Relaxed point defects in AlHf4N3 (P63/mmc)

Each is one defect in a periodic cell, named by the atoms that it adds and removes. Nearby atoms may have rearranged, and its site needn't be the most stable one. Unless it was free, the lattice is the bulk crystal's, which may come from another functional.

One interstitial Se atom (Al14Hf56N42Se), relaxed in r2SCAN with the lattice free:
113
Lattice="-6.3855 -5.5407 0 -7.986 2.7751 0 0 0 -24.7684" pbc="T T T"
N -8.001 -2.788 -24.761
N -4.807 -2.783 -24.759
N -3.209 -0.018 -24.753
N -0.022 -0.015 -24.751
N -11.191 -2.784 -24.747
N -9.606 -0.017 -24.744
N -6.398 -0.022 -24.749
Hf -9.597 -3.708 -23.406
Hf -6.401 -3.712 -23.406
Hf -11.199 -0.938 -23.4
Hf -8.003 -0.94 -23.408
Hf -4.81 -0.937 -23.404
Hf -1.609 -0.941 -23.401
Hf -6.407 1.832 -23.403
N -8.001 -4.635 -22.168
N -12.794 -1.863 -22.165
N -9.599 -1.863 -22.165
N -6.404 -1.866 -22.169
N -3.208 -1.864 -22.168
N -8.002 0.904 -22.164
N -4.808 0.906 -22.164
Hf -11.194 -2.788 -20.857
Hf -8.001 -2.79 -20.856
Hf -4.809 -2.79 -20.857
Hf -9.6 -0.017 -20.855
Hf -6.406 -0.019 -20.854
Hf -3.211 -0.021 -20.854
Hf -8.003 2.755 -20.858
Al -9.594 -3.714 -18.582
Al -6.406 -3.714 -18.582
Al -11.202 -0.938 -18.582
Al -8.001 -0.948 -18.582
Al -4.81 -0.949 -18.582
Al -1.612 -0.941 -18.582
Al -6.409 1.829 -18.582
Hf -11.194 -2.788 -16.307
Hf -8.001 -2.79 -16.308
Hf -4.809 -2.79 -16.307
Hf -9.6 -0.017 -16.309
Hf -6.406 -0.019 -16.31
Hf -3.211 -0.021 -16.31
Hf -8.003 2.755 -16.306
N -8.001 -4.635 -14.996
N -12.794 -1.863 -14.999
N -9.599 -1.863 -14.999
N -6.404 -1.866 -14.995
N -3.208 -1.864 -14.996
N -8.002 0.904 -15
N -4.808 0.906 -15
Hf -9.597 -3.708 -13.758
Hf -6.401 -3.712 -13.758
Hf -11.199 -0.938 -13.764
Hf -8.003 -0.94 -13.756
Hf -4.81 -0.937 -13.76
Hf -1.609 -0.941 -13.763
Hf -6.407 1.832 -13.761
N -11.191 -2.784 -12.417
N -8.001 -2.788 -12.403
N -4.807 -2.783 -12.405
N -9.606 -0.017 -12.42
N -6.398 -0.022 -12.415
N -3.209 -0.018 -12.411
N -0.022 -0.015 -12.413
Hf -12.788 -1.866 -11.055
Hf -9.597 -1.854 -11.055
Hf -3.204 -1.868 -11.058
Hf -7.99 0.907 -11.075
Hf -4.814 0.915 -11.06
Hf -8.001 -4.627 -11.041
Hf -6.412 -1.874 -11.033
N -9.561 -3.727 -9.825
N -6.411 -3.709 -9.784
N -7.988 -0.976 -9.82
N -4.803 -0.961 -9.85
N -11.23 -0.897 -9.815
N -1.624 -0.91 -9.836
N -6.407 1.848 -9.833
Hf -11.182 -2.751 -8.581
Hf -9.575 0.006 -8.562
Hf -6.423 0.027 -8.576
Hf -3.243 -0.05 -8.459
Hf -7.995 2.726 -8.504
Hf -8.064 -2.793 -8.405
Hf -4.811 -2.765 -8.4
Al -10.372 -4.03 -6.198
Se -6.487 -3.126 -6.198
Al -12.634 -2.445 -6.198
Al -2.975 -2.005 -6.198
Al -9.766 -1.547 -6.198
Al -5.278 -0.77 -6.198
Al -1.59 0.279 -6.198
Al -7.913 0.696 -6.198
Hf -8.064 -2.793 -3.991
Hf -4.811 -2.765 -3.996
Hf -3.243 -0.05 -3.937
Hf -7.995 2.726 -3.891
Hf -11.182 -2.751 -3.814
Hf -9.575 0.006 -3.834
Hf -6.423 0.027 -3.82
N -9.561 -3.727 -2.571
N -6.411 -3.709 -2.612
N -7.988 -0.976 -2.576
N -11.23 -0.897 -2.58
N -1.624 -0.91 -2.56
N -6.407 1.848 -2.563
N -4.803 -0.961 -2.546
Hf -8.001 -4.627 -1.354
Hf -6.412 -1.874 -1.363
Hf -12.788 -1.866 -1.341
Hf -9.597 -1.854 -1.34
Hf -3.204 -1.868 -1.338
Hf -7.99 0.907 -1.321
Hf -4.814 0.915 -1.336
